Relaxed structures from a DFT study of Ir(MeCp)(cod) adsorbed on Ir(211)

They can include metastable forms and reference structures, such as a clean host or a free molecule. Learned potentials proposed many of the starting structures, and made any amorphous part.

A slab (C14H19Ir121), relaxed in rev-vdW-DF2 with the first 60 atoms held:
154
Lattice="13.643 0 0 -2.7286 13.3674 0 0 0 27.5" pbc="T T F"
Ir 6.822 0 6
Ir -0.273 1.337 6
Ir 6.276 2.674 6
Ir -0.819 4.01 6
Ir 5.73 5.347 6
Ir -1.364 6.684 6
Ir 5.184 8.02 6
Ir -1.91 9.357 6
Ir 4.639 10.694 6
Ir -2.456 12.031 6
Ir 2.183 0.446 6.788
Ir 8.732 1.782 6.788
Ir 1.637 3.119 6.788
Ir 8.186 4.456 6.788
Ir 1.091 5.792 6.788
Ir 7.64 7.129 6.788
Ir 0.546 8.466 6.788
Ir 7.094 9.803 6.788
Ir 0 11.139 6.788
Ir 6.549 12.476 6.788
Ir 11.187 0.891 7.575
Ir 4.093 2.228 7.575
Ir 10.642 3.565 7.575
Ir 3.547 4.901 7.575
Ir 10.096 6.238 7.575
Ir 3.002 7.575 7.575
Ir 9.55 8.912 7.575
Ir 2.456 10.248 7.575
Ir 9.004 11.585 7.575
Ir 1.91 12.922 7.575
Ir 0 0 8.363
Ir 6.549 1.337 8.363
Ir -0.546 2.674 8.363
Ir 6.003 4.01 8.363
Ir -1.091 5.347 8.363
Ir 5.457 6.684 8.363
Ir -1.637 8.02 8.363
Ir 4.912 9.357 8.363
Ir -2.183 10.694 8.363
Ir 4.366 12.031 8.363
Ir 9.004 0.446 9.151
Ir 1.91 1.782 9.151
Ir 8.459 3.119 9.151
Ir 1.364 4.456 9.151
Ir 7.913 5.792 9.151
Ir 0.819 7.129 9.151
Ir 7.367 8.466 9.151
Ir 0.273 9.803 9.151
Ir 6.822 11.139 9.151
Ir -0.273 12.476 9.151
Ir 4.366 0.891 9.938
Ir 10.914 2.228 9.938
Ir 3.82 3.565 9.938
Ir 10.369 4.901 9.938
Ir 3.274 6.238 9.938
Ir 9.823 7.575 9.938
Ir 2.729 8.912 9.938
Ir 9.277 10.248 9.938
Ir 2.183 11.585 9.938
Ir 8.732 12.922 9.938
Ir 13.344 1.331 10.723
Ir 6.249 2.668 10.716
Ir 12.799 4.008 10.72
Ir 5.705 5.341 10.711
Ir 12.253 6.685 10.726
Ir 5.165 8.008 10.713
Ir 11.709 9.357 10.731
Ir 4.613 10.692 10.715
Ir 11.172 12.026 10.72
Ir 4.068 13.365 10.718
Ir 2.147 0.438 11.458
Ir 8.699 1.778 11.451
Ir 1.599 3.115 11.455
Ir 8.152 4.456 11.451
Ir 1.057 5.797 11.462
Ir 7.61 7.125 11.463
Ir 0.518 8.465 11.465
Ir 7.068 9.789 11.477
Ir -0.026 11.132 11.464
Ir 6.515 12.453 11.478
Ir 11.195 0.881 12.265
Ir 4.097 2.22 12.267
Ir 10.647 3.581 12.257
Ir 3.543 4.912 12.262
Ir 10.095 6.27 12.278
Ir 2.999 7.589 12.274
Ir 9.548 8.921 12.288
Ir 2.46 10.245 12.271
Ir 9.016 11.567 12.283
Ir 1.916 12.911 12.275
Ir 6.548 1.335 13.129
Ir 13.09 2.678 13.146
Ir 5.99 4.002 13.134
Ir 12.541 5.356 13.144
Ir 5.441 6.666 13.117
Ir -1.64 8.033 13.144
Ir 4.89 9.33 13.061
Ir -2.176 10.691 13.146
Ir 10.91 13.359 13.144
Ir 4.362 12.033 13.172
Ir 8.971 0.483 13.782
Ir 1.878 1.786 13.777
Ir 8.431 3.118 13.778
Ir 1.333 4.458 13.78
Ir 7.885 5.758 13.762
Ir 0.811 7.142 13.79
Ir 7.316 8.438 13.825
Ir 0.287 9.801 13.799
Ir 6.771 11.172 13.806
Ir -0.298 12.479 13.785
Ir 4.256 0.907 14.499
Ir 10.812 2.232 14.498
Ir 3.706 3.554 14.501
Ir 10.268 4.873 14.502
Ir 3.184 6.197 14.503
Ir 8.62 12.962 14.494
Ir 9.686 7.539 14.583
Ir 2.718 8.919 14.627
Ir 9.137 10.289 14.592
Ir 2.107 11.602 14.555
Ir 4.843 10.4 15.491
C 7.081 8.286 15.941
H 6.362 7.488 16.165
C 8.526 8.002 16.327
H 4.601 12.847 16.344
C 6.727 9.673 16.457
C 8.095 10.367 16.502
C 2.598 12.116 16.537
C 9.11 9.331 16.593
H 2.359 13.209 16.609
C 4.083 11.955 16.736
C 2.644 9.018 16.776
H 0.59 9.613 16.754
H 7.697 12.49 16.766
H 2.42 7.945 16.933
H 8.719 7.179 17.03
H 10.045 9.461 17.143
H 4.624 8.392 17.226
C 4.047 9.328 17.201
C 1.491 9.839 17.347
C 8.258 11.662 17.251
H 0.64 11.822 17.34
H 9.316 11.952 17.329
H 6.404 9.607 17.513
C 1.639 11.377 17.47
C 4.537 11.623 18.157
H 5.618 11.812 18.219
H 7.854 11.57 18.278
H 1.279 9.447 18.362
C 4.244 10.151 18.489
H 1.941 11.627 18.505
H 4.062 12.317 18.878
H 5.074 9.725 19.075
H 3.355 10.053 19.133

A slab (C14H19Ir121), relaxed in rev-vdW-DF2 with the first 60 atoms held:
154
Lattice="13.643 0 0 -2.7286 13.3674 0 0 0 27.5" pbc="T T F"
Ir 6.822 0 6
Ir -0.273 1.337 6
Ir 6.276 2.674 6
Ir -0.819 4.01 6
Ir 5.73 5.347 6
Ir -1.364 6.684 6
Ir 5.184 8.02 6
Ir -1.91 9.357 6
Ir 4.639 10.694 6
Ir -2.456 12.031 6
Ir 2.183 0.446 6.788
Ir 8.732 1.782 6.788
Ir 1.637 3.119 6.788
Ir 8.186 4.456 6.788
Ir 1.091 5.792 6.788
Ir 7.64 7.129 6.788
Ir 0.546 8.466 6.788
Ir 7.094 9.803 6.788
Ir 0 11.139 6.788
Ir 6.549 12.476 6.788
Ir 11.187 0.891 7.575
Ir 4.093 2.228 7.575
Ir 10.642 3.565 7.575
Ir 3.547 4.901 7.575
Ir 10.096 6.238 7.575
Ir 3.002 7.575 7.575
Ir 9.55 8.912 7.575
Ir 2.456 10.248 7.575
Ir 9.004 11.585 7.575
Ir 1.91 12.922 7.575
Ir 0 0 8.363
Ir 6.549 1.337 8.363
Ir -0.546 2.674 8.363
Ir 6.003 4.01 8.363
Ir -1.091 5.347 8.363
Ir 5.457 6.684 8.363
Ir -1.637 8.02 8.363
Ir 4.912 9.357 8.363
Ir -2.183 10.694 8.363
Ir 4.366 12.031 8.363
Ir 9.004 0.446 9.151
Ir 1.91 1.782 9.151
Ir 8.459 3.119 9.151
Ir 1.364 4.456 9.151
Ir 7.913 5.792 9.151
Ir 0.819 7.129 9.151
Ir 7.367 8.466 9.151
Ir 0.273 9.803 9.151
Ir 6.822 11.139 9.151
Ir -0.273 12.476 9.151
Ir 4.366 0.891 9.938
Ir 10.914 2.228 9.938
Ir 3.82 3.565 9.938
Ir 10.369 4.901 9.938
Ir 3.274 6.238 9.938
Ir 9.823 7.575 9.938
Ir 2.729 8.912 9.938
Ir 9.277 10.248 9.938
Ir 2.183 11.585 9.938
Ir 8.732 12.922 9.938
Ir 13.347 1.334 10.722
Ir 6.256 2.669 10.72
Ir 12.799 4.004 10.71
Ir 5.704 5.347 10.724
Ir 12.258 6.674 10.7
Ir 5.166 8.021 10.717
Ir 11.711 9.346 10.699
Ir 4.624 10.693 10.715
Ir 11.163 12.025 10.722
Ir 4.08 13.362 10.713
Ir 2.138 0.43 11.481
Ir 8.7 1.773 11.462
Ir 1.601 3.116 11.458
Ir 8.153 4.455 11.46
Ir 1.05 5.8 11.479
Ir 7.605 7.129 11.46
Ir 0.512 8.461 11.485
Ir 7.06 9.801 11.462
Ir -0.041 11.131 11.486
Ir 6.521 12.469 11.459
Ir 1.907 12.921 12.249
Ir 11.198 0.884 12.276
Ir 4.106 2.236 12.26
Ir 10.644 3.555 12.264
Ir 3.545 4.911 12.26
Ir 10.097 6.245 12.261
Ir 2.982 7.582 12.257
Ir 9.532 8.92 12.283
Ir 2.453 10.247 12.251
Ir 8.992 11.586 12.257
Ir 11.985 8.026 13.005
Ir 6.535 1.338 13.144
Ir 13.094 2.666 13.123
Ir 6.005 4.02 13.137
Ir 12.539 5.321 13.109
Ir 11.457 10.693 13.121
Ir 13.632 0.005 13.18
Ir 5.434 6.676 13.155
Ir 4.904 9.36 13.152
Ir 4.355 12.03 13.153
Ir 8.978 0.44 13.78
Ir 1.904 1.813 13.785
Ir 8.428 3.115 13.778
Ir 1.341 4.465 13.787
Ir 7.914 5.834 13.79
Ir 7.332 8.44 13.781
Ir 6.798 11.139 13.783
Ir 0.689 7.147 13.933
Ir 0.257 9.799 13.871
Ir -0.304 12.457 13.853
Ir 4.264 0.876 14.499
Ir 10.793 2.231 14.501
Ir 3.726 3.56 14.504
Ir 10.257 4.859 14.493
Ir 3.154 6.223 14.502
Ir 2.677 8.882 14.503
Ir 9.186 10.221 14.504
Ir 2.108 11.603 14.498
Ir 9.93 7.59 14.592
Ir 8.647 12.911 14.599
Ir 11.1 11.796 15.471
C -0.517 7.756 15.703
C -0.401 9.277 15.844
H 1.315 0.856 15.991
C 11.684 7.411 15.973
H 12.873 1.876 16.118
C 10.939 8.61 16.284
C -1.785 9.813 16.265
H 0.13 7.2 16.408
H 11.495 6.466 16.491
C 0.57 0.319 16.598
H 1.629 9.147 16.668
H 8.902 10.624 16.655
C 8.6 12.73 16.71
C 0.662 9.655 16.878
H 0.861 10.739 16.896
C 9.495 11.544 16.933
H 7.543 12.49 16.932
C 13.078 1.227 16.992
H 10.163 8.585 17.057
H -0.567 12.414 17.238
H -1.695 10.129 17.313
C -1.645 12.586 17.325
H 10.963 1.382 17.358
C 11.751 0.615 17.462
H -0.177 1.91 17.775
H 0.344 9.335 17.891
C 10.047 11.317 18.349
H 11.798 0.377 18.541
H 10.237 10.243 18.487
C -2.299 12.106 18.612
H 9.264 11.576 19.084
H -1.588 11.484 19.177
H -2.499 12.986 19.247

A slab (C14H19Ir121), relaxed in rev-vdW-DF2 with the first 60 atoms held:
154
Lattice="13.643 0 0 -2.7286 13.3674 0 0 0 27.5" pbc="T T F"
Ir 6.822 0 6
Ir -0.273 1.337 6
Ir 6.276 2.674 6
Ir -0.819 4.01 6
Ir 5.73 5.347 6
Ir -1.364 6.684 6
Ir 5.184 8.02 6
Ir -1.91 9.357 6
Ir 4.639 10.694 6
Ir -2.456 12.031 6
Ir 2.183 0.446 6.788
Ir 8.732 1.782 6.788
Ir 1.637 3.119 6.788
Ir 8.186 4.456 6.788
Ir 1.091 5.792 6.788
Ir 7.64 7.129 6.788
Ir 0.546 8.466 6.788
Ir 7.094 9.803 6.788
Ir 0 11.139 6.788
Ir 6.549 12.476 6.788
Ir 11.187 0.891 7.575
Ir 4.093 2.228 7.575
Ir 10.642 3.565 7.575
Ir 3.547 4.901 7.575
Ir 10.096 6.238 7.575
Ir 3.002 7.575 7.575
Ir 9.55 8.912 7.575
Ir 2.456 10.248 7.575
Ir 9.004 11.585 7.575
Ir 1.91 12.922 7.575
Ir 0 0 8.363
Ir 6.549 1.337 8.363
Ir -0.546 2.674 8.363
Ir 6.003 4.01 8.363
Ir -1.091 5.347 8.363
Ir 5.457 6.684 8.363
Ir -1.637 8.02 8.363
Ir 4.912 9.357 8.363
Ir -2.183 10.694 8.363
Ir 4.366 12.031 8.363
Ir 9.004 0.446 9.151
Ir 1.91 1.782 9.151
Ir 8.459 3.119 9.151
Ir 1.364 4.456 9.151
Ir 7.913 5.792 9.151
Ir 0.819 7.129 9.151
Ir 7.367 8.466 9.151
Ir 0.273 9.803 9.151
Ir 6.822 11.139 9.151
Ir -0.273 12.476 9.151
Ir 4.366 0.891 9.938
Ir 10.914 2.228 9.938
Ir 3.82 3.565 9.938
Ir 10.369 4.901 9.938
Ir 3.274 6.238 9.938
Ir 9.823 7.575 9.938
Ir 2.729 8.912 9.938
Ir 9.277 10.248 9.938
Ir 2.183 11.585 9.938
Ir 8.732 12.922 9.938
Ir 13.34 1.335 10.717
Ir 6.254 2.67 10.721
Ir 12.795 4.006 10.72
Ir 5.708 5.344 10.72
Ir 12.25 6.678 10.719
Ir 5.163 8.019 10.719
Ir 11.704 9.348 10.718
Ir 4.618 10.691 10.726
Ir 11.158 12.025 10.718
Ir 4.071 13.362 10.719
Ir 2.149 0.439 11.453
Ir 8.701 1.766 11.459
Ir 1.599 3.112 11.454
Ir 8.151 4.452 11.455
Ir 1.053 5.783 11.454
Ir 7.607 7.127 11.463
Ir 0.506 8.456 11.454
Ir 7.064 9.802 11.49
Ir -0.031 11.133 11.453
Ir 6.522 12.479 11.454
Ir 11.19 0.87 12.291
Ir 4.103 2.228 12.259
Ir 10.646 3.549 12.261
Ir 3.556 4.904 12.257
Ir 10.092 6.253 12.261
Ir 3.006 7.574 12.257
Ir 9.53 8.937 12.3
Ir 2.461 10.246 12.263
Ir 8.994 11.581 12.298
Ir 1.927 12.921 12.26
Ir 0.006 0.005 13.101
Ir 6.54 1.337 13.141
Ir 13.095 2.671 13.143
Ir 5.995 4.007 13.147
Ir 12.54 5.344 13.14
Ir 5.449 6.683 13.136
Ir 11.995 8.021 13.147
Ir 4.895 9.346 13.12
Ir -2.166 10.694 13.085
Ir 4.377 12.026 13.148
Ir 8.975 0.447 13.786
Ir 1.894 1.777 13.778
Ir 8.43 3.117 13.78
Ir 1.338 4.446 13.778
Ir 7.883 5.79 13.779
Ir 0.784 7.118 13.775
Ir 0.247 9.799 13.775
Ir 6.785 11.137 13.85
Ir -0.283 12.478 13.774
Ir 7.338 8.472 13.853
Ir 4.265 0.871 14.504
Ir 10.805 2.24 14.503
Ir 3.714 3.543 14.501
Ir 10.263 4.878 14.499
Ir 3.158 6.204 14.495
Ir 9.739 7.5 14.513
Ir 2.6 8.878 14.5
Ir 2.074 11.564 14.502
Ir 9.301 10.211 14.601
Ir 8.699 12.935 14.581
H 4.42 10.503 15.758
H -2.068 11.124 16.002
C 10.517 11.342 16.144
H 5.039 7.089 16.15
Ir 7.014 9.957 16.196
C 9.994 12.723 16.238
H 13.388 0.218 16.341
H 3.367 8.607 16.601
C 4.915 10.095 16.646
H 7.365 7.27 16.701
C 9.597 10.462 16.795
C 8.645 12.654 16.773
C 5.225 7.615 17.108
H 5.563 12.085 17.1
H 11.125 1.389 17.198
C 6.684 8 17.151
C 4.29 8.827 17.2
C 8.411 11.229 17.23
H 9.908 9.532 17.27
H 9.643 0.434 17.407
C 5.605 11.046 17.446
C 10.734 0.414 17.536
H 5.013 6.88 17.908
C 7.214 8.876 18.128
H 3.925 8.995 18.227
H 8.283 8.771 18.336
H 8.174 11.179 18.299
H 10.947 0.318 18.618
C 5.805 10.856 18.931
C 6.394 9.468 19.268
H 6.464 11.65 19.312
H 4.838 11.005 19.448
H 5.59 8.766 19.536
H 7.032 9.547 20.161

A slab (C14H19Ir121), relaxed in rev-vdW-DF2 with the first 60 atoms held:
154
Lattice="13.643 0 0 -2.7286 13.3674 0 0 0 27.5" pbc="T T F"
Ir 6.822 0 6
Ir -0.273 1.337 6
Ir 6.276 2.674 6
Ir -0.819 4.01 6
Ir 5.73 5.347 6
Ir -1.364 6.684 6
Ir 5.184 8.02 6
Ir -1.91 9.357 6
Ir 4.639 10.694 6
Ir -2.456 12.031 6
Ir 2.183 0.446 6.788
Ir 8.732 1.782 6.788
Ir 1.637 3.119 6.788
Ir 8.186 4.456 6.788
Ir 1.091 5.792 6.788
Ir 7.64 7.129 6.788
Ir 0.546 8.466 6.788
Ir 7.094 9.803 6.788
Ir 0 11.139 6.788
Ir 6.549 12.476 6.788
Ir 11.187 0.891 7.575
Ir 4.093 2.228 7.575
Ir 10.642 3.565 7.575
Ir 3.547 4.901 7.575
Ir 10.096 6.238 7.575
Ir 3.002 7.575 7.575
Ir 9.55 8.912 7.575
Ir 2.456 10.248 7.575
Ir 9.004 11.585 7.575
Ir 1.91 12.922 7.575
Ir 0 0 8.363
Ir 6.549 1.337 8.363
Ir -0.546 2.674 8.363
Ir 6.003 4.01 8.363
Ir -1.091 5.347 8.363
Ir 5.457 6.684 8.363
Ir -1.637 8.02 8.363
Ir 4.912 9.357 8.363
Ir -2.183 10.694 8.363
Ir 4.366 12.031 8.363
Ir 9.004 0.446 9.151
Ir 1.91 1.782 9.151
Ir 8.459 3.119 9.151
Ir 1.364 4.456 9.151
Ir 7.913 5.792 9.151
Ir 0.819 7.129 9.151
Ir 7.367 8.466 9.151
Ir 0.273 9.803 9.151
Ir 6.822 11.139 9.151
Ir -0.273 12.476 9.151
Ir 4.366 0.891 9.938
Ir 10.914 2.228 9.938
Ir 3.82 3.565 9.938
Ir 10.369 4.901 9.938
Ir 3.274 6.238 9.938
Ir 9.823 7.575 9.938
Ir 2.729 8.912 9.938
Ir 9.277 10.248 9.938
Ir 2.183 11.585 9.938
Ir 8.732 12.922 9.938
Ir 13.345 1.334 10.724
Ir 6.246 2.669 10.728
Ir 12.809 4.004 10.717
Ir 5.702 5.348 10.713
Ir 12.255 6.675 10.719
Ir 5.156 8.016 10.708
Ir 11.711 9.355 10.718
Ir 4.612 10.686 10.715
Ir 11.165 12.028 10.723
Ir 4.066 13.363 10.718
Ir 2.156 0.445 11.464
Ir 8.681 1.777 11.476
Ir 1.613 3.105 11.463
Ir 8.138 4.441 11.471
Ir 1.057 5.779 11.458
Ir 7.605 7.121 11.454
Ir 0.511 8.457 11.452
Ir 7.057 9.796 11.45
Ir -0.031 11.137 11.455
Ir 6.512 12.47 11.452
Ir 11.189 0.896 12.26
Ir 4.101 2.224 12.276
Ir 10.63 3.562 12.26
Ir 3.551 4.887 12.276
Ir 10.098 6.236 12.256
Ir 3.008 7.549 12.277
Ir 9.556 8.916 12.255
Ir 2.468 10.242 12.263
Ir 9.009 11.589 12.257
Ir 1.916 12.948 12.281
Ir 12.525 5.347 13.14
Ir 5.465 6.681 13.108
Ir 11.995 8.018 13.142
Ir 4.913 9.354 13.143
Ir 11.446 10.688 13.141
Ir 4.366 12.032 13.101
Ir 0.007 0.012 13.151
Ir 6.548 1.346 13.219
Ir 13.094 2.674 13.15
Ir 5.989 4.014 13.153
Ir 8.998 0.427 13.785
Ir 1.914 1.785 13.803
Ir 1.316 4.45 13.767
Ir 7.921 5.811 13.774
Ir 0.773 7.12 13.769
Ir 7.348 8.467 13.78
Ir 0.241 9.796 13.775
Ir 6.811 11.128 13.777
Ir -0.315 12.461 13.779
Ir 8.425 3.099 13.853
Ir 10.825 2.207 14.507
Ir 10.276 4.878 14.507
Ir 3.179 6.257 14.503
Ir 9.735 7.57 14.502
Ir 2.612 8.876 14.487
Ir 9.181 10.23 14.503
Ir 2.078 11.542 14.492
Ir 8.643 12.895 14.5
Ir 4.314 0.844 14.598
Ir 3.716 3.605 14.592
Ir 6.074 2.753 15.597
H 7.222 5.211 15.657
C 2.985 12.031 16.32
C 6.559 4.737 16.413
H 3.479 6.256 16.381
H 5.723 6.68 16.361
H 5.129 11.324 16.403
C 4.438 12.17 16.437
C 5.155 0.036 16.473
C 7.518 0.093 16.748
C 3.655 4.036 16.667
C 6.305 0.936 16.826
H 9.199 1.461 16.764
H 2.599 3.855 16.937
H 2.527 11.219 16.916
H 8.284 3.58 16.979
C 4.058 5.454 16.993
C 5.571 5.763 16.953
H 4.248 0.1 17.089
H 6.89 13.13 17.102
H 4.051 2.054 17.248
C 4.585 3.006 17.22
C 7.22 3.746 17.186
C 8.852 0.536 17.254
H 6.2 1.346 17.835
H 3.645 5.739 17.981
H 5.896 6.01 17.98
H 8.786 0.745 18.337
C 5.217 3.291 18.61
C 6.749 3.464 18.585
H 7.26 2.577 18.985
H 4.747 4.19 19.037
H 7.061 4.301 19.238
H 4.945 2.472 19.294
